Relaxed structures from a DFT study of CH3C(CH)OH adsorbed on Ni/Si-terminated NiSi(111)

They can include metastable forms and reference structures, such as a clean host or a free molecule. Learned potentials proposed many of the starting structures, and made any amorphous part.

A slab (C3H5Ni42OSi48), relaxed in rev-vdW-DF2 with the first 51 atoms held:
99
Lattice="12.2077 0 0 -3.6401 9.4845 0 0 0 27.5" pbc="T T F"
Si 10.925 0.632 6
Si 5.643 3.794 6
Si 0.36 6.955 6
Ni 10.224 2.833 6.214
Ni 4.942 5.995 6.214
Ni -0.341 9.156 6.214
Si 5.426 0.475 6.349
Si 0.144 3.637 6.349
Si 7.069 6.798 6.349
Si 1.746 1.488 6.425
Si 8.671 4.65 6.425
Si 3.389 7.811 6.425
Ni 3.874 2.291 6.56
Ni -1.409 5.453 6.56
Ni 5.516 8.614 6.56
Si 8.455 1.331 6.774
Si 3.172 4.492 6.774
Si -2.11 7.654 6.774
Ni 6.365 2.25 7.511
Ni 1.083 5.412 7.511
Ni 8.008 8.573 7.511
Ni -0.119 1.743 7.78
Ni 6.806 4.905 7.78
Ni 1.523 8.066 7.78
Si 9.998 2.662 8.517
Si 4.716 5.824 8.517
Si -0.567 8.985 8.517
Ni 2.372 1.702 8.731
Ni 9.297 4.863 8.731
Ni 4.015 8.025 8.731
Si 6.102 0.357 8.942
Si 4.499 2.505 8.866
Si 0.82 3.518 8.942
Si -0.783 5.667 8.866
Si 7.745 6.68 8.942
Si 6.142 8.828 8.866
Ni 8.229 1.16 9.077
Ni 2.947 4.321 9.077
Ni -2.336 7.483 9.077
Si 0.603 0.2 9.291
Si 7.528 3.361 9.291
Si 2.246 6.522 9.291
Ni 10.721 1.119 10.028
Ni 5.438 4.28 10.028
Ni 0.156 7.441 10.028
Ni 4.236 0.612 10.296
Ni -1.046 3.773 10.296
Ni 5.879 6.934 10.296
Si 2.147 1.531 11.033
Si 9.072 4.692 11.033
Si 3.789 7.854 11.033
Ni 1.438 3.709 11.239
Ni 8.358 6.88 11.219
Ni 6.721 0.569 11.251
Si 8.863 1.35 11.417
Si 3.581 4.504 11.408
Si -1.727 7.645 11.411
Si 5.172 2.377 11.476
Si -0.125 5.521 11.474
Si 6.818 8.689 11.49
Ni 0.393 0.008 11.592
Ni 7.299 3.169 11.592
Ni 2.031 6.307 11.555
Si -0.344 2.229 11.79
Si 6.623 5.395 11.797
Si 1.364 8.536 11.779
Ni 4.502 6.292 12.524
Ni -0.776 9.421 12.466
Ni 9.751 3.145 12.559
Ni 3.263 2.62 12.828
Ni -1.994 5.798 12.898
Ni 4.935 8.947 12.856
Si 1.244 3.404 13.634
Si 8.207 6.63 13.649
Si 6.54 0.316 13.653
Ni 5.677 2.5 13.74
Ni 0.461 5.648 13.694
Ni 7.401 8.869 13.711
Si 2.608 6.264 13.932
Si 0.962 0.228 13.977
Ni -0.559 1.906 13.985
Si 7.828 3.193 13.955
Si 4.232 4.386 14.021
Ni 6.428 5.022 13.984
Si -0.958 7.537 13.976
Ni 1.264 8.138 13.959
Si 9.47 1.24 14.051
Si 4.062 0.925 14.167
Si 5.868 7.242 14.212
Si -1.107 4.099 14.255
C -1.592 8.816 15.308
C 3.256 0.152 15.787
H -2.19 8.426 16.151
O 0.626 8.631 16.211
H 2.151 1.808 16.617
H 1.387 9.109 16.598
C 2.924 1.09 16.932
H 3.809 1.666 17.247
H 2.541 0.524 17.797

A slab (C3H5Ni42OSi48), relaxed in rev-vdW-DF2 with the first 51 atoms held:
99
Lattice="12.2077 0 0 -3.6401 9.4845 0 0 0 27.5" pbc="T T F"
Si 10.925 0.632 6
Si 5.643 3.794 6
Si 0.36 6.955 6
Ni 10.224 2.833 6.214
Ni 4.942 5.995 6.214
Ni -0.341 9.156 6.214
Si 5.426 0.475 6.349
Si 0.144 3.637 6.349
Si 7.069 6.798 6.349
Si 1.746 1.488 6.425
Si 8.671 4.65 6.425
Si 3.389 7.811 6.425
Ni 3.874 2.291 6.56
Ni -1.409 5.453 6.56
Ni 5.516 8.614 6.56
Si 8.455 1.331 6.774
Si 3.172 4.492 6.774
Si -2.11 7.654 6.774
Ni 6.365 2.25 7.511
Ni 1.083 5.412 7.511
Ni 8.008 8.573 7.511
Ni -0.119 1.743 7.78
Ni 6.806 4.905 7.78
Ni 1.523 8.066 7.78
Si 9.998 2.662 8.517
Si 4.716 5.824 8.517
Si -0.567 8.985 8.517
Ni 2.372 1.702 8.731
Ni 9.297 4.863 8.731
Ni 4.015 8.025 8.731
Si 6.102 0.357 8.942
Si 4.499 2.505 8.866
Si 0.82 3.518 8.942
Si -0.783 5.667 8.866
Si 7.745 6.68 8.942
Si 6.142 8.828 8.866
Ni 8.229 1.16 9.077
Ni 2.947 4.321 9.077
Ni -2.336 7.483 9.077
Si 0.603 0.2 9.291
Si 7.528 3.361 9.291
Si 2.246 6.522 9.291
Ni 10.721 1.119 10.028
Ni 5.438 4.28 10.028
Ni 0.156 7.441 10.028
Ni 4.236 0.612 10.296
Ni -1.046 3.773 10.296
Ni 5.879 6.934 10.296
Si 2.147 1.531 11.033
Si 9.072 4.692 11.033
Si 3.789 7.854 11.033
Ni 6.718 0.554 11.224
Ni 1.448 3.738 11.243
Ni 8.362 6.866 11.234
Si 8.845 1.316 11.43
Si 3.586 4.51 11.419
Si -1.709 7.651 11.418
Si 5.176 2.364 11.484
Si -0.109 5.534 11.483
Si 6.804 8.678 11.501
Ni 7.32 3.163 11.588
Ni 2.018 6.326 11.588
Ni -3.254 9.483 11.582
Si -0.268 2.226 11.711
Si 6.582 5.39 11.785
Si 1.34 8.552 11.796
Ni 9.796 3.095 12.471
Ni -0.782 9.438 12.53
Ni 4.462 6.308 12.559
Ni -2.009 5.736 12.841
Ni 3.291 2.616 12.851
Ni 4.938 8.977 12.922
Si 8.177 6.546 13.64
Si 6.559 0.295 13.653
Ni 5.751 2.539 13.7
Si 1.259 3.432 13.66
Ni 0.397 5.62 13.741
Ni 7.38 8.801 13.736
Ni -0.356 1.748 13.837
Si 2.536 6.339 13.949
Si 9.638 1.24 14.047
Si 7.879 3.397 13.954
Ni 6.352 5.064 13.972
Si -1.05 7.5 14.021
Ni 1.138 8.168 13.98
Si -2.674 9.368 13.956
Si 4.181 4.391 14.052
Si 4.224 0.909 14.206
Si -1.171 3.975 14.221
Si 5.817 7.252 14.252
C 8.927 2.529 15.322
C 10.035 3.485 15.848
H 8.3 2.133 16.143
O 9.465 4.716 16.339
H 11.367 1.916 16.583
C 10.885 2.839 16.94
H 8.855 4.501 17.07
H -0.542 3.532 17.284
H 10.248 2.578 17.805

A slab (C3H5Ni42OSi48), relaxed in rev-vdW-DF2 with the first 51 atoms held:
99
Lattice="12.2077 0 0 -3.6401 9.4845 0 0 0 27.5" pbc="T T F"
Si 10.925 0.632 6
Si 5.643 3.794 6
Si 0.36 6.955 6
Ni 10.224 2.833 6.214
Ni 4.942 5.995 6.214
Ni -0.341 9.156 6.214
Si 5.426 0.475 6.349
Si 0.144 3.637 6.349
Si 7.069 6.798 6.349
Si 1.746 1.488 6.425
Si 8.671 4.65 6.425
Si 3.389 7.811 6.425
Ni 3.874 2.291 6.56
Ni -1.409 5.453 6.56
Ni 5.516 8.614 6.56
Si 8.455 1.331 6.774
Si 3.172 4.492 6.774
Si -2.11 7.654 6.774
Ni 6.365 2.25 7.511
Ni 1.083 5.412 7.511
Ni 8.008 8.573 7.511
Ni -0.119 1.743 7.78
Ni 6.806 4.905 7.78
Ni 1.523 8.066 7.78
Si 9.998 2.662 8.517
Si 4.716 5.824 8.517
Si -0.567 8.985 8.517
Ni 2.372 1.702 8.731
Ni 9.297 4.863 8.731
Ni 4.015 8.025 8.731
Si 6.102 0.357 8.942
Si 4.499 2.505 8.866
Si 0.82 3.518 8.942
Si -0.783 5.667 8.866
Si 7.745 6.68 8.942
Si 6.142 8.828 8.866
Ni 8.229 1.16 9.077
Ni 2.947 4.321 9.077
Ni -2.336 7.483 9.077
Si 0.603 0.2 9.291
Si 7.528 3.361 9.291
Si 2.246 6.522 9.291
Ni 10.721 1.119 10.028
Ni 5.438 4.28 10.028
Ni 0.156 7.441 10.028
Ni 4.236 0.612 10.296
Ni -1.046 3.773 10.296
Ni 5.879 6.934 10.296
Si 2.147 1.531 11.033
Si 9.072 4.692 11.033
Si 3.789 7.854 11.033
Ni 6.724 0.553 11.227
Ni 1.442 3.72 11.226
Ni 8.35 6.886 11.256
Si 8.861 1.354 11.408
Si 3.582 4.518 11.422
Si -1.709 7.664 11.416
Si 5.171 2.366 11.484
Si -0.113 5.53 11.499
Si 6.807 8.704 11.454
Ni 0.377 0.008 11.579
Ni 7.308 3.162 11.566
Ni 2.03 6.329 11.577
Si -0.317 2.23 11.794
Si 6.597 5.377 11.782
Si 1.32 8.547 11.798
Ni 9.768 3.143 12.546
Ni -0.8 9.461 12.541
Ni 4.475 6.309 12.619
Ni 3.282 2.606 12.848
Ni 4.924 8.957 12.826
Ni -2.011 5.783 12.864
Si 6.553 0.275 13.632
Si 1.274 3.464 13.631
Si 8.151 6.61 13.638
Ni 5.729 2.514 13.709
Ni 0.434 5.697 13.726
Ni 7.368 8.85 13.679
Si 0.931 0.047 13.931
Si 7.86 3.205 13.931
Si 2.558 6.414 13.94
Si 9.504 1.233 14.016
Ni -0.496 1.87 13.986
Si 4.213 4.374 13.994
Ni 6.424 5.02 13.961
Si -1.083 7.568 14.034
Ni 1.118 8.204 13.993
Si 4.194 0.918 14.237
Si -1.087 4.076 14.243
Si 5.771 7.322 14.283
H 7.574 8.368 16.008
C 5.459 7.08 16.081
H 4.554 6.534 16.367
O 7.441 8.12 16.961
C 6.287 7.437 17.107
C 6.035 7.107 18.542
H 5.096 6.557 18.664
H 6.865 6.499 18.935
H 6 8.029 19.141

A slab (C3H5Ni42OSi48), relaxed in rev-vdW-DF2 with the first 51 atoms held:
99
Lattice="12.2077 0 0 -3.6401 9.4845 0 0 0 27.5" pbc="T T F"
Si 10.925 0.632 6
Si 5.643 3.794 6
Si 0.36 6.955 6
Ni 10.224 2.833 6.214
Ni 4.942 5.995 6.214
Ni -0.341 9.156 6.214
Si 5.426 0.475 6.349
Si 0.144 3.637 6.349
Si 7.069 6.798 6.349
Si 1.746 1.488 6.425
Si 8.671 4.65 6.425
Si 3.389 7.811 6.425
Ni 3.874 2.291 6.56
Ni -1.409 5.453 6.56
Ni 5.516 8.614 6.56
Si 8.455 1.331 6.774
Si 3.172 4.492 6.774
Si -2.11 7.654 6.774
Ni 6.365 2.25 7.511
Ni 1.083 5.412 7.511
Ni 8.008 8.573 7.511
Ni -0.119 1.743 7.78
Ni 6.806 4.905 7.78
Ni 1.523 8.066 7.78
Si 9.998 2.662 8.517
Si 4.716 5.824 8.517
Si -0.567 8.985 8.517
Ni 2.372 1.702 8.731
Ni 9.297 4.863 8.731
Ni 4.015 8.025 8.731
Si 6.102 0.357 8.942
Si 4.499 2.505 8.866
Si 0.82 3.518 8.942
Si -0.783 5.667 8.866
Si 7.745 6.68 8.942
Si 6.142 8.828 8.866
Ni 8.229 1.16 9.077
Ni 2.947 4.321 9.077
Ni -2.336 7.483 9.077
Si 0.603 0.2 9.291
Si 7.528 3.361 9.291
Si 2.246 6.522 9.291
Ni 10.721 1.119 10.028
Ni 5.438 4.28 10.028
Ni 0.156 7.441 10.028
Ni 4.236 0.612 10.296
Ni -1.046 3.773 10.296
Ni 5.879 6.934 10.296
Si 2.147 1.531 11.033
Si 9.072 4.692 11.033
Si 3.789 7.854 11.033
Ni 1.439 3.716 11.23
Ni 8.365 6.88 11.229
Ni 6.709 0.565 11.256
Si 8.857 1.336 11.419
Si 3.573 4.512 11.41
Si -1.703 7.67 11.427
Si 5.169 2.378 11.466
Si -0.116 5.528 11.486
Si 6.81 8.689 11.502
Ni 0.385 0.005 11.577
Ni 7.307 3.165 11.573
Ni 2.018 6.335 11.58
Si -0.322 2.221 11.797
Si 6.609 5.387 11.793
Si 1.329 8.546 11.756
Ni 9.762 3.133 12.543
Ni 4.486 6.299 12.543
Ni -0.795 9.461 12.581
Ni 3.288 2.615 12.826
Ni -1.998 5.773 12.861
Ni 4.911 8.941 12.87
Si 1.277 3.423 13.631
Si 8.197 6.613 13.635
Si 6.499 0.285 13.656
Ni 5.712 2.515 13.686
Ni 0.449 5.663 13.708
Ni 7.366 8.848 13.725
Si 0.936 0.059 13.949
Si 7.845 3.189 13.933
Si 2.584 6.34 13.936
Ni 1.15 8.15 13.923
Si 9.491 1.237 14.035
Ni -0.511 1.861 13.99
Si 4.223 4.381 14.013
Ni 6.428 5.023 13.983
Si -1.06 7.555 14.022
Si -1.08 4.064 14.228
Si 5.84 7.23 14.238
Si 4.117 0.938 14.305
C 3.641 1.117 16.08
H 1.526 8.645 16.159
H 2.947 1.936 16.296
O 1.338 8.881 17.104
C 4.111 0.433 17.158
C 3.742 0.744 18.573
H 3.033 1.577 18.624
H -0.341 9.341 19.05
H 4.645 1.002 19.147
